Relaxed structures from a DFT study of interstitial H near the interface of SiO2 on the polar faces of GaN

They can include metastable forms and reference structures, such as a clean host or a free molecule. Learned potentials proposed many of the starting structures, and made any amorphous part.

A periodic cell (Ga79H7N75O73Si33, net moment 1 μB), relaxed in r2SCAN:
267
Lattice="11.4786 0 0 -0.4415 11.4701 0 0.483 -0.349 25.1699" pbc="T T T"
N 2.29 8.857 0.42
N 8.458 7.206 0.497
N 4.587 11.124 0.586
N 9.377 4.191 0.695
N 6.243 4.893 0.741
N 3.218 5.744 0.713
N 0.112 6.49 0.71
N 5.407 8.02 0.671
N 1.884 0.47 0.841
N 1.006 3.477 0.846
N 10.702 9.572 0.821
N 7.717 10.365 0.829
N 10.309 1.195 0.902
N 7.193 1.943 0.88
N 4.105 2.731 0.963
Ga 10.248 7.743 1.249
Ga 4.061 9.356 1.193
Ga 3.715 0.89 1.346
Ga 8.01 5.441 1.263
Ga 1.874 7.071 1.259
Ga 7.197 8.555 1.303
Ga 1.021 10.099 1.312
Ga 6.754 0.129 1.359
Ga 8.972 2.44 1.431
Ga 2.758 4.006 1.435
Ga 11.118 4.748 1.358
Ga 4.993 6.216 1.368
Ga 0.559 1.711 1.497
Ga 5.875 3.197 1.521
Ga 9.446 10.897 1.491
N 1.889 7.049 3.244
N 10.249 7.78 3.24
N 7.203 8.526 3.248
N 4.058 9.319 3.182
N 6.752 0.155 3.314
N 3.675 0.894 3.329
N 11.142 4.729 3.316
N 8.055 5.498 3.253
N 4.981 6.27 3.311
N 1.009 10.078 3.275
N 0.577 1.683 3.417
N 8.949 2.445 3.384
N 5.86 3.204 3.434
N 2.761 3.984 3.367
N 9.406 10.851 3.415
Ga 3.211 5.779 3.945
Ga 0.114 6.527 3.901
Ga 8.506 7.261 3.929
Ga 5.41 8.071 3.911
Ga 2.333 8.82 3.921
Ga 10.731 9.546 3.944
Ga 4.546 11.078 3.948
Ga 1.907 0.382 3.963
Ga 10.281 1.174 4.022
Ga 7.186 1.916 4.004
Ga 4.078 2.684 4
Ga 0.994 3.48 3.994
Ga 9.371 4.245 3.961
Ga 6.309 5.009 3.979
Ga 7.617 10.319 3.961
H 5.825 9.79 4.775
N 1.886 0.384 5.919
N 7.169 1.916 5.942
N 0.99 3.464 5.927
N 9.365 4.246 5.913
N 6.3 4.999 5.928
N 3.22 5.762 5.893
N 0.121 6.524 5.876
N 8.5 7.278 5.897
N 5.415 8.029 5.919
N 2.346 8.83 5.888
N 10.745 9.558 5.899
N 7.644 10.328 5.94
N 4.526 11.104 5.942
N 10.281 1.167 5.969
N 4.07 2.698 5.952
Ga 8.934 2.453 6.538
Ga 11.142 4.733 6.53
Ga 1.901 7.04 6.503
Ga 10.265 7.792 6.535
Ga 6.751 0.133 6.577
Ga 3.634 0.905 6.564
Ga 0.587 1.675 6.566
Ga 5.853 3.214 6.556
Ga 2.742 3.996 6.556
Ga 8.048 5.51 6.591
Ga 4.973 6.254 6.582
Ga 7.186 8.544 6.579
Ga 4.102 9.31 6.582
Ga 1.013 10.081 6.574
Ga 9.422 10.823 6.551
N 1.926 7.043 8.432
N 6.761 0.135 8.532
N 3.636 0.901 8.515
N 0.602 1.666 8.524
N 8.917 2.45 8.467
N 5.84 3.224 8.505
N 2.713 4.008 8.499
N 11.137 4.712 8.475
N 4.983 6.265 8.545
N 10.258 7.795 8.491
N 7.194 8.552 8.543
N 9.433 10.808 8.502
N 8.028 5.506 8.557
N 4.122 9.312 8.554
N 1.013 10.089 8.554
Ga 10.264 1.172 9.021
Ga 0.156 6.518 9
Ga 7.161 1.945 9.137
Ga 4.045 2.728 9.069
Ga 9.369 4.217 9.131
Ga 2.33 8.791 9.148
Ga 4.54 11.13 9.131
Ga 1.901 0.394 9.233
Ga 0.972 3.456 9.188
Ga 6.262 4.978 9.244
Ga 3.207 5.769 9.184
Ga 8.509 7.279 9.203
Ga 5.456 8.022 9.211
Ga 10.745 9.539 9.21
Ga 7.672 10.337 9.172
N 10.229 1.182 10.898
N 0.223 6.519 10.866
N 3.984 2.758 10.953
N 7.122 1.953 11.086
N 9.353 4.203 11.07
N 3.221 5.763 11.107
N 2.37 8.796 11.096
N 7.738 10.363 11.121
N 4.532 11.148 11.115
N 0.897 3.427 11.213
N 8.507 7.266 11.181
N 5.482 8.048 11.233
N 1.925 0.404 11.29
N 6.213 4.952 11.257
N 10.789 9.483 11.252
Ga 4.125 9.338 11.488
Ga 11.103 4.84 11.604
Ga 6.797 0.157 11.706
Ga 3.744 1.046 11.745
Ga 0.43 1.571 11.711
Ga 8.919 2.414 11.672
Ga 5.717 3.116 11.731
Ga 10.348 7.592 11.673
Ga 9.535 10.904 11.683
Ga 2.714 3.997 11.799
Ga 8.014 5.446 11.772
Ga 1.889 6.997 11.792
Ga 7.269 8.614 11.892
Ga 1.093 10.032 11.922
Ga 4.911 6.263 11.962
O 10.631 6.039 13.056
O 10.963 0.328 13.19
O 4.883 2.04 13.209
H 2.728 3.933 13.323
H 1.671 6.936 13.299
O 6.649 -0.162 13.448
O 8.938 1.99 13.436
O 8.181 5.302 13.563
O 7.405 8.935 13.687
O 1.47 9.773 13.668
O 4.805 6.367 13.787
Si 9.604 5.577 14.243
Si 9.825 0.928 14.258
Si 7.077 10.355 14.407
Si 4.964 2.425 14.812
O 8.504 11.118 14.751
O 6.064 3.638 14.867
O 3.175 8.083 14.9
Si 2.394 9.499 14.944
O 10.139 4.248 14.964
O 3.553 10.649 14.956
Si 3.937 6.673 15.117
O 3.514 2.914 15.332
O 2.819 5.49 15.322
O 9.628 6.83 15.27
O 10.584 1.679 15.472
O 5.44 1.202 15.746
O 0.984 3.504 15.678
O 6.107 10.239 15.716
Si 10.896 3.206 15.936
Si 2.495 4.024 15.928
O 7.376 5.844 16.028
Si 4.743 11.082 15.978
Si 6.783 4.316 16.157
O 1.547 9.567 16.306
Si 8.525 6.948 16.433
O 4.792 6.788 16.532
O 8.193 8.527 16.65
O 7.909 3.296 16.699
O 10.507 9.877 16.849
O 5.627 4.443 17.294
O 10.355 3.354 17.474
O 2.628 4.107 17.514
Si 0.499 9.596 17.507
Si 9.027 9.655 17.482
O 4.232 10.804 17.486
O 8.114 10.979 17.674
Si 5.275 5.936 17.848
O 9.123 6.474 17.86
Si 8.823 3.205 18.045
O 0.523 8.17 18.298
O 0.915 10.798 18.53
O 6.607 6.434 18.678
O 8.575 1.822 18.825
Si 2.751 4.867 18.915
O 4.067 5.821 18.91
Si 4.877 -0.177 19.017
Si 8.012 0.318 18.987
O 9.38 9.198 19.004
O 6.421 0.276 19.138
O 8.358 4.367 19.086
Si 8.14 5.976 19.054
O 1.461 5.803 19.193
O 3.99 1.16 19.273
Si 0.995 7.302 19.587
O 2.906 3.661 19.959
O 4.029 10.049 20.002
Si 1.197 -0.135 20.06
O 2.273 8.047 20.235
O 1.646 1.405 20.282
Si 3.128 2.101 20.284
O 8.149 11.079 20.332
O 8.602 6.629 20.449
Si 9.434 10.106 20.355
O 10.696 11.106 20.478
O 11.236 7.135 20.643
Si 2.873 9.378 20.936
O 1.683 10.467 21.053
Si 9.775 7.367 21.29
O 9.486 8.953 21.472
O 3.965 2.194 21.661
O 5.346 0.036 22.32
O 3.245 8.933 22.462
Si 4.835 1.476 22.797
O 9.667 6.75 22.811
O 5.735 8.954 23.387
O 4.915 4.459 23.507
O 11.063 4.588 23.533
O 1.115 7.649 23.491
O 6.054 2.233 23.563
O 9.776 2.227 23.612
O 8.364 4.415 23.627
O 2.324 5.042 23.556
O 6.976 6.558 23.639
O 1.119 1.195 23.725
O 7.788 -0.252 23.785
O 4.279 6.904 23.786
O 8.324 8.631 23.82
Si 2.281 8.704 23.768
Ga 5.6 10.694 23.762
O 9.915 10.652 23.811
O 3.698 1.037 23.941
Ga 0.758 5.9 23.917
Si 8.532 7.044 23.927
O 1.635 10.204 23.862
Si 9.792 3.767 24.04
Ga 6.604 4.003 23.96
Ga 10.855 0.893 24.097
Si 3.774 5.38 24.085
Si 5.737 7.555 24.07
Si 2.31 0.282 24.25
Si 8.448 10.167 24.228
H 7.647 1.572 25.024
H 1.499 3.074 24.992
H 11.128 9.345 24.974
H 4.664 2.405 25.118

A periodic cell (Ga79H7N75O73Si33, charge +1), relaxed in r2SCAN:
267
Lattice="11.4786 0 0 -0.4415 11.4701 0 0.483 -0.349 25.1699" pbc="T T T"
N 2.3 8.86 0.426
N 8.468 7.205 0.499
N 4.597 11.132 0.587
N 9.384 4.192 0.697
N 6.253 4.887 0.737
N 3.223 5.745 0.71
N 0.123 6.49 0.709
N 5.416 8.023 0.681
N 1.889 0.473 0.841
N 1.012 3.48 0.844
N 10.709 9.572 0.822
N 7.726 10.375 0.831
N 10.317 1.199 0.897
N 7.198 1.937 0.89
N 4.11 2.736 0.96
Ga 10.259 7.742 1.241
Ga 4.067 9.369 1.175
Ga 3.717 0.896 1.332
Ga 8.017 5.439 1.254
Ga 4.999 6.203 1.343
Ga 1.882 7.075 1.252
Ga 7.22 8.564 1.274
Ga 1.028 10.102 1.304
Ga 6.758 0.125 1.367
Ga 8.98 2.44 1.425
Ga 2.762 4.008 1.427
Ga 11.125 4.75 1.351
Ga 0.565 1.714 1.49
Ga 5.88 3.195 1.515
Ga 9.458 10.903 1.482
N 1.903 7.056 3.249
N 10.255 7.78 3.24
N 7.223 8.553 3.244
N 4.087 9.339 3.195
N 6.749 0.128 3.336
N 3.674 0.902 3.323
N 11.147 4.732 3.315
N 8.058 5.5 3.253
N 4.992 6.269 3.301
N 1.02 10.079 3.275
N 0.582 1.687 3.415
N 8.95 2.444 3.382
N 5.866 3.2 3.435
N 2.767 3.989 3.366
N 9.418 10.854 3.412
Ga 5.449 8.086 3.748
Ga 3.217 5.774 3.935
Ga 0.123 6.527 3.896
Ga 8.515 7.259 3.916
Ga 2.343 8.83 3.917
Ga 10.741 9.546 3.936
Ga 7.638 10.332 3.949
Ga 4.539 11.098 3.946
Ga 1.908 0.387 3.958
Ga 10.288 1.179 4.016
Ga 7.191 1.908 3.999
Ga 4.081 2.687 3.994
Ga 0.997 3.481 3.99
Ga 9.377 4.243 3.954
Ga 6.317 5.002 3.97
H 4.406 7.631 5.529
N 5.299 8.039 5.842
N 1.886 0.38 5.917
N 7.177 1.904 5.939
N 0.992 3.461 5.925
N 9.373 4.241 5.91
N 6.319 4.975 5.928
N 3.246 5.776 5.903
N 0.125 6.522 5.876
N 8.481 7.265 5.89
N 2.351 8.835 5.895
N 10.733 9.552 5.895
N 7.602 10.299 5.915
N 4.536 11.121 5.918
N 10.275 1.155 5.965
N 4.072 2.704 5.95
Ga 8.938 2.448 6.54
Ga 11.146 4.728 6.534
Ga 1.897 7.042 6.52
Ga 10.269 7.786 6.536
Ga 9.405 10.815 6.544
Ga 6.747 0.132 6.576
Ga 3.631 0.914 6.563
Ga 0.584 1.669 6.568
Ga 5.86 3.183 6.562
Ga 2.735 3.989 6.561
Ga 8.063 5.489 6.602
Ga 7.242 8.545 6.592
Ga 4.053 9.419 6.636
Ga 0.995 10.085 6.578
Ga 4.999 6.114 6.681
N 1.923 7.041 8.443
N 6.752 0.129 8.529
N 3.632 0.897 8.513
N 0.596 1.66 8.523
N 8.913 2.446 8.466
N 5.837 3.219 8.508
N 2.709 4.006 8.501
N 11.134 4.708 8.476
N 10.246 7.79 8.488
N 7.168 8.54 8.522
N 9.417 10.798 8.491
N 8.023 5.497 8.561
N 4.983 6.252 8.585
N 4.114 9.32 8.57
N 1.003 10.085 8.556
Ga 10.258 1.163 9.021
Ga 0.147 6.513 9.009
Ga 7.16 1.94 9.145
Ga 4.04 2.723 9.081
Ga 9.37 4.208 9.141
Ga 1.896 0.392 9.243
Ga 0.964 3.449 9.199
Ga 3.187 5.76 9.212
Ga 8.502 7.267 9.21
Ga 5.44 8.023 9.234
Ga 2.314 8.79 9.169
Ga 10.733 9.535 9.217
Ga 7.66 10.337 9.177
Ga 4.535 11.142 9.161
Ga 6.271 4.957 9.282
N 10.221 1.174 10.895
N 0.216 6.517 10.87
N 3.979 2.755 10.961
N 7.117 1.948 11.088
N 9.348 4.199 11.075
N 3.212 5.758 11.125
N 2.364 8.793 11.108
N 7.728 10.354 11.117
N 4.524 11.148 11.131
N 0.889 3.422 11.218
N 8.496 7.263 11.177
N 5.472 8.047 11.236
N 1.919 0.403 11.292
N 6.209 4.944 11.274
N 10.78 9.479 11.254
Ga 4.115 9.339 11.517
Ga 11.097 4.838 11.616
Ga 6.795 0.154 11.718
Ga 0.418 1.563 11.725
Ga 8.915 2.408 11.677
Ga 10.339 7.585 11.686
Ga 9.527 10.9 11.69
Ga 3.737 1.047 11.768
Ga 5.711 3.107 11.753
Ga 2.705 3.988 11.815
Ga 8.012 5.441 11.787
Ga 1.878 6.994 11.81
Ga 7.263 8.61 11.902
Ga 1.083 10.033 11.933
Ga 4.904 6.258 11.979
O 10.614 6.05 13.053
O 10.964 0.332 13.186
O 4.879 2.035 13.217
H 2.717 3.92 13.337
H 1.653 6.931 13.315
O 8.931 1.979 13.436
O 6.65 -0.176 13.453
O 8.176 5.305 13.572
O 7.409 8.927 13.69
O 1.474 9.78 13.671
O 4.807 6.375 13.795
Si 9.826 0.926 14.264
Si 9.6 5.579 14.254
Si 7.08 10.346 14.418
O 8.511 11.108 14.745
Si 4.965 2.425 14.825
O 6.063 3.64 14.866
O 10.148 4.242 14.946
O 3.166 8.081 14.897
Si 2.395 9.504 14.952
O 3.562 10.646 14.954
Si 3.934 6.676 15.128
O 3.515 2.912 15.341
O 2.823 5.486 15.32
O 9.632 6.828 15.28
O 10.585 1.679 15.471
O 5.449 1.2 15.747
O 0.986 3.502 15.676
O 6.11 10.235 15.723
Si 10.899 3.207 15.935
Si 2.496 4.024 15.937
O 7.376 5.848 16.03
Si 4.747 11.081 15.984
Si 6.781 4.32 16.16
O 1.548 9.581 16.311
Si 8.525 6.952 16.443
O 4.789 6.796 16.538
O 7.908 3.3 16.698
O 8.195 8.531 16.652
O 10.507 9.883 16.852
O 5.62 4.448 17.291
O 10.354 3.363 17.468
O 2.621 4.112 17.521
Si 0.498 9.601 17.512
Si 9.029 9.658 17.487
O 4.23 10.809 17.489
O 8.113 10.98 17.676
Si 5.272 5.939 17.854
O 9.122 6.478 17.869
Si 8.823 3.209 18.044
O 0.527 8.171 18.294
O 0.911 10.799 18.541
O 6.605 6.434 18.683
O 8.581 1.825 18.822
Si 2.748 4.872 18.923
O 4.064 5.825 18.915
Si 4.879 -0.169 19.02
Si 8.012 0.324 18.987
O 9.384 9.203 19.009
O 6.421 0.286 19.137
O 8.357 4.367 19.088
Si 8.137 5.976 19.06
O 1.459 5.808 19.204
O 3.988 1.164 19.281
Si 0.994 7.308 19.587
O 2.907 3.667 19.967
O 4.034 10.054 20.003
Si 1.195 -0.131 20.069
O 2.269 8.057 20.24
O 1.64 1.411 20.288
Si 3.122 2.106 20.288
O 8.148 11.085 20.334
Si 9.431 10.111 20.36
O 8.599 6.627 20.457
O 10.697 11.104 20.498
O 11.235 7.151 20.644
Si 2.875 9.387 20.933
O 1.691 10.48 21.064
Si 9.773 7.374 21.286
O 9.468 8.956 21.479
O 3.953 2.198 21.672
O 5.359 0.045 22.309
O 3.253 8.942 22.463
Si 4.837 1.478 22.793
O 9.677 6.755 22.812
O 5.741 8.963 23.402
O 4.927 4.468 23.504
O 11.073 4.584 23.538
O 1.122 7.65 23.499
O 6.054 2.234 23.57
O 9.773 2.226 23.618
O 8.373 4.425 23.631
O 2.331 5.043 23.553
O 6.981 6.561 23.643
O 1.129 1.202 23.726
Ga 5.614 10.708 23.749
O 7.801 -0.243 23.786
O 4.284 6.911 23.793
O 8.326 8.63 23.84
Si 2.287 8.708 23.76
O 9.928 10.65 23.817
O 3.713 1.022 23.947
Ga 6.613 3.999 23.947
Ga 0.765 5.901 23.907
Si 8.54 7.041 23.922
O 1.631 10.201 23.872
Si 9.798 3.767 24.038
Ga 10.863 0.895 24.084
Si 3.781 5.383 24.076
Si 5.744 7.559 24.07
Si 2.316 0.281 24.245
Si 8.458 10.172 24.224
H 7.651 1.559 25.033
H 1.504 3.077 24.989
H 11.137 9.344 24.974
H 4.675 2.413 25.114

A periodic cell (Ga79H7N75O73Si33, charge +1), relaxed in r2SCAN:
267
Lattice="11.4786 0 0 -0.4415 11.4701 0 0.483 -0.349 25.1699" pbc="T T T"
N 2.289 8.852 0.424
N 8.454 7.199 0.502
N 4.587 11.12 0.594
N 9.373 4.182 0.696
N 6.247 4.874 0.734
N 3.207 5.733 0.701
N 0.109 6.482 0.705
N 5.402 8.008 0.681
N 1.879 0.464 0.842
N 1 3.47 0.842
N 10.7 9.564 0.823
N 7.714 10.358 0.841
N 10.306 1.189 0.902
N 7.189 1.922 0.896
N 4.101 2.726 0.962
Ga 1.869 7.066 1.245
Ga 10.247 7.735 1.242
Ga 4.055 9.356 1.179
Ga 3.708 0.886 1.334
Ga 11.114 4.742 1.348
Ga 8.009 5.431 1.253
Ga 4.986 6.185 1.329
Ga 7.201 8.549 1.293
Ga 1.018 10.094 1.305
Ga 6.749 0.111 1.377
Ga 8.97 2.431 1.428
Ga 2.751 3.997 1.424
Ga 0.555 1.705 1.492
Ga 5.873 3.182 1.515
Ga 9.448 10.892 1.485
N 1.888 7.05 3.24
N 10.242 7.777 3.24
N 4.071 9.32 3.198
N 6.741 0.114 3.348
N 3.667 0.893 3.326
N 11.137 4.724 3.312
N 8.053 5.496 3.252
N 4.97 6.225 3.284
N 7.181 8.53 3.263
N 1.01 10.074 3.275
N 0.573 1.68 3.416
N 8.942 2.436 3.386
N 5.862 3.188 3.436
N 2.755 3.979 3.364
N 9.408 10.845 3.416
Ga 5.386 8.016 3.759
Ga 3.196 5.77 3.928
Ga 0.11 6.522 3.892
Ga 8.502 7.258 3.924
Ga 2.329 8.819 3.917
Ga 10.733 9.541 3.94
Ga 4.526 11.084 3.946
Ga 1.9 0.38 3.96
Ga 10.28 1.172 4.018
Ga 7.184 1.896 4.005
Ga 4.074 2.682 3.992
Ga 0.988 3.475 3.989
Ga 9.37 4.237 3.955
Ga 6.316 4.99 3.961
Ga 7.633 10.313 3.957
H 5.748 9.121 5.55
N 5.44 8.181 5.838
N 1.889 0.386 5.919
N 7.167 1.913 5.946
N 4.075 2.705 5.947
N 0.998 3.47 5.924
N 9.368 4.24 5.911
N 6.306 5.027 5.918
N 3.242 5.793 5.885
N 0.13 6.515 5.871
N 8.527 7.259 5.899
N 2.311 8.831 5.889
N 10.732 9.558 5.899
N 7.619 10.305 5.933
N 4.532 11.08 5.928
N 10.282 1.165 5.968
Ga 8.936 2.45 6.542
Ga 11.144 4.729 6.534
Ga 1.892 7.041 6.512
Ga 10.295 7.786 6.543
Ga 9.412 10.83 6.55
Ga 6.745 0.134 6.588
Ga 3.641 0.908 6.559
Ga 0.591 1.679 6.569
Ga 5.855 3.215 6.556
Ga 2.745 3.999 6.556
Ga 8.066 5.498 6.602
Ga 4.972 6.21 6.599
Ga 3.986 9.361 6.645
Ga 0.985 10.096 6.585
Ga 7.331 8.531 6.665
N 1.927 7.052 8.436
N 6.758 0.138 8.538
N 3.641 0.906 8.51
N 0.607 1.673 8.525
N 8.918 2.453 8.468
N 5.843 3.238 8.501
N 2.72 4.021 8.494
N 11.139 4.716 8.476
N 4.993 6.296 8.525
N 10.262 7.799 8.495
N 9.43 10.812 8.499
N 8.034 5.511 8.561
N 7.207 8.556 8.577
N 4.112 9.321 8.574
N 1.01 10.096 8.562
Ga 10.269 1.177 9.027
Ga 0.157 6.519 9.014
Ga 7.162 1.954 9.144
Ga 4.048 2.734 9.072
Ga 9.375 4.216 9.141
Ga 1.905 0.403 9.245
Ga 0.975 3.462 9.196
Ga 3.206 5.78 9.188
Ga 8.528 7.272 9.237
Ga 5.456 8.041 9.234
Ga 2.314 8.795 9.18
Ga 10.741 9.545 9.227
Ga 7.678 10.359 9.2
Ga 4.54 11.147 9.156
Ga 6.27 4.987 9.252
N 10.232 1.187 10.9
N 0.226 6.526 10.875
N 3.986 2.765 10.952
N 7.122 1.962 11.089
N 9.357 4.208 11.075
N 3.23 5.774 11.102
N 2.37 8.802 11.117
N 7.74 10.374 11.136
N 4.532 11.157 11.128
N 0.901 3.435 11.216
N 8.512 7.271 11.197
N 5.482 8.06 11.236
N 1.929 0.413 11.296
N 6.215 4.963 11.253
N 10.788 9.489 11.262
Ga 4.124 9.35 11.519
Ga 11.106 4.846 11.618
Ga 6.799 0.169 11.725
Ga 0.431 1.577 11.725
Ga 8.922 2.419 11.679
Ga 5.716 3.125 11.74
Ga 10.354 7.594 11.702
Ga 9.539 10.914 11.702
Ga 3.747 1.059 11.767
Ga 2.719 4.005 11.801
Ga 8.017 5.449 11.784
Ga 1.893 6.999 11.806
Ga 7.273 8.622 11.908
Ga 1.09 10.043 11.94
Ga 4.913 6.272 11.973
O 10.625 6.051 13.061
O 10.969 0.341 13.194
O 4.881 2.045 13.21
H 2.742 3.955 13.324
H 1.678 6.915 13.311
O 8.931 1.985 13.437
O 6.642 -0.169 13.458
O 8.18 5.303 13.569
O 7.403 8.933 13.698
O 1.465 9.777 13.679
O 4.807 6.377 13.79
Si 9.826 0.933 14.267
Si 9.601 5.582 14.255
Si 7.077 10.355 14.421
O 8.508 11.115 14.745
Si 4.962 2.431 14.819
O 6.062 3.643 14.866
O 3.171 8.084 14.895
O 10.144 4.246 14.955
Si 2.394 9.503 14.955
O 3.557 10.649 14.955
Si 3.937 6.678 15.125
O 3.51 2.917 15.33
O 2.823 5.49 15.321
O 9.628 6.833 15.279
O 10.582 1.685 15.477
O 5.44 1.205 15.744
O 0.983 3.509 15.678
O 6.107 10.243 15.728
Si 10.897 3.212 15.941
Si 2.495 4.028 15.935
O 7.376 5.847 16.029
Si 4.741 11.086 15.984
Si 6.78 4.321 16.161
O 1.551 9.573 16.317
Si 8.523 6.952 16.443
O 4.791 6.796 16.535
O 7.906 3.299 16.699
O 8.193 8.531 16.655
O 10.508 9.877 16.851
O 5.62 4.449 17.292
O 10.351 3.365 17.474
O 2.625 4.111 17.519
Si 0.497 9.596 17.515
Si 9.03 9.657 17.489
O 4.224 10.812 17.489
O 8.117 10.981 17.677
Si 5.271 5.941 17.853
O 9.121 6.477 17.869
Si 8.819 3.209 18.047
O 0.522 8.166 18.298
O 0.909 10.795 18.544
O 6.603 6.437 18.682
O 8.577 1.825 18.825
Si 2.749 4.87 18.922
O 4.062 5.827 18.913
Si 4.877 -0.173 19.021
Si 8.012 0.322 18.988
O 9.386 9.202 19.011
O 6.421 0.279 19.137
O 8.351 4.368 19.09
Si 8.135 5.976 19.06
O 1.458 5.804 19.205
O 3.99 1.161 19.285
Si 0.991 7.303 19.59
O 2.91 3.665 19.965
O 4.032 10.049 20.003
Si 1.194 -0.132 20.07
O 2.264 8.055 20.242
O 1.638 1.411 20.284
Si 3.121 2.104 20.288
O 8.148 11.084 20.336
Si 9.431 10.109 20.363
O 8.595 6.626 20.458
O 10.697 11.102 20.503
O 11.232 7.143 20.648
Si 2.873 9.384 20.935
O 1.692 10.482 21.065
Si 9.77 7.37 21.29
O 9.469 8.953 21.482
O 3.947 2.193 21.675
O 5.349 0.035 22.314
O 3.246 8.937 22.465
Si 4.827 1.468 22.796
O 9.669 6.75 22.816
O 5.73 8.955 23.406
O 4.918 4.457 23.501
O 11.062 4.573 23.537
O 2.319 5.035 23.543
O 1.113 7.642 23.496
O 6.044 2.222 23.575
O 9.762 2.215 23.619
O 8.363 4.414 23.627
O 6.972 6.552 23.644
O 1.117 1.193 23.729
O 7.79 -0.252 23.798
O 4.274 6.9 23.789
O 8.314 8.624 23.837
Si 2.277 8.701 23.759
O 9.916 10.64 23.826
Ga 5.603 10.699 23.756
O 3.701 1.014 23.948
Ga 6.605 3.988 23.945
Ga 0.753 5.893 23.902
Si 8.529 7.036 23.924
O 1.619 10.194 23.872
Si 9.787 3.756 24.036
Ga 10.852 0.885 24.088
Si 3.769 5.373 24.068
Si 5.733 7.549 24.07
Si 2.305 0.273 24.247
Si 8.446 10.162 24.233
H 7.643 1.54 25.039
H 1.492 3.065 24.988
H 11.127 9.338 24.976
H 4.668 2.402 25.116
